Relaxed crystal structures

Ba3Ir (P63/mcm), relaxed in r2SCAN+D3:
{"group": "P6_3/mcm", "cell": {"a": 7.735, "c": 7.577}, "sites": [["Ba", "6g", 0.3048, 0, 0.25], ["Ir", "2b", 0, 0, 0]]}

Cs3O (P63/mcm), relaxed in r2SCAN+D3:
{"group": "P6_3/mcm", "cell": {"a": 8.802, "c": 7.372}, "sites": [["Cs", "6g", 0.2469, 0, 0.25], ["O", "2b", 0, 0, 0]]}

ZrI3 (P63/mcm), relaxed in r2SCAN+D3:
{"group": "P6_3/mcm", "cell": {"a": 7.36, "c": 6.53}, "sites": [["I", "6g", 0.3276, 0, 0.25], ["Zr", "2b", 0, 0, 0]]}

Ag3F (P63/mcm), relaxed in r2SCAN+D3:
{"group": "P6_3/mcm", "cell": {"a": 5.313, "c": 5.043}, "sites": [["Ag", "6g", 0.3862, 0, 0.25], ["F", "2b", 0, 0, 0]]}

Cs3Pt (P63/mcm), relaxed in r2SCAN+D3:
{"group": "P6_3/mcm", "cell": {"a": 8.938, "c": 8.713}, "sites": [["Cs", "6g", 0.2797, 0, 0.25], ["Pt", "2b", 0, 0, 0]]}

K3O (P63/mcm), relaxed in r2SCAN+D3:
{"group": "P6_3/mcm", "cell": {"a": 7.697, "c": 6.992}, "sites": [["K", "6g", 0.2464, 0, 0.25], ["O", "2b", 0, 0, 0]]}

K3O (P63/mcm), relaxed in r2SCAN+rVV10:
{"group": "P6_3/mcm", "cell": {"a": 7.781, "c": 6.995}, "sites": [["K", "6g", 0.2436, 0, 0.25], ["O", "2b", 0, 0, 0]]}

CuHg3 (P63/mcm), relaxed in r2SCAN+D3:
{"group": "P6_3/mcm", "cell": {"a": 6.331, "c": 4.952}, "sites": [["Hg", "6g", 0.3748, 0, 0.25], ["Cu", "2b", 0, 0, 0]]}

ZrCl3 (P63/mcm), relaxed in r2SCAN+D3:
{"group": "P6_3/mcm", "cell": {"a": 6.373, "c": 6.021}, "sites": [["Cl", "6g", 0.322, 0, 0.25], ["Zr", "2b", 0, 0, 0]]}

NbCl3 (Amm2), relaxed in r2SCAN+rVV10:
{"group": "Amm2", "cell": {"a": 5.911, "b": 10.963, "c": 6.163}, "sites": [["Nb", "4c", 0.2308, 0, 0], ["Cl", "2a", 0, 0, 0.3306], ["Cl", "2b", 0.5, 0, 0.6865], ["Cl", "4d", 0, 0.1683, 0.852], ["Cl", "4e", 0.5, 0.1559, 0.1522]]}

OsCl3 (P63/mcm), relaxed in r2SCAN+D3:
{"group": "P6_3/mcm", "cell": {"a": 6.104, "c": 5.632}, "sites": [["Cl", "6g", 0.3107, 0, 0.25], ["Os", "2b", 0, 0, 0]]}

OsBr3 (P63/mcm), relaxed in r2SCAN+D3:
{"group": "P6_3/mcm", "cell": {"a": 6.494, "c": 5.828}, "sites": [["Br", "6g", 0.3135, 0, 0.25], ["Os", "2b", 0, 0, 0]]}

OsI3 (P63/mcm), relaxed in r2SCAN+D3:
{"group": "P6_3/mcm", "cell": {"a": 7.036, "c": 6.149}, "sites": [["I", "6g", 0.3134, 0, 0.25], ["Os", "2b", 0, 0, 0]]}

OsCl3 (P63/mcm), relaxed in r2SCAN+rVV10:
{"group": "P6_3/mcm", "cell": {"a": 6.065, "c": 5.624}, "sites": [["Cl", "6g", 0.3129, 0, 0.25], ["Os", "2b", 0, 0, 0]]}
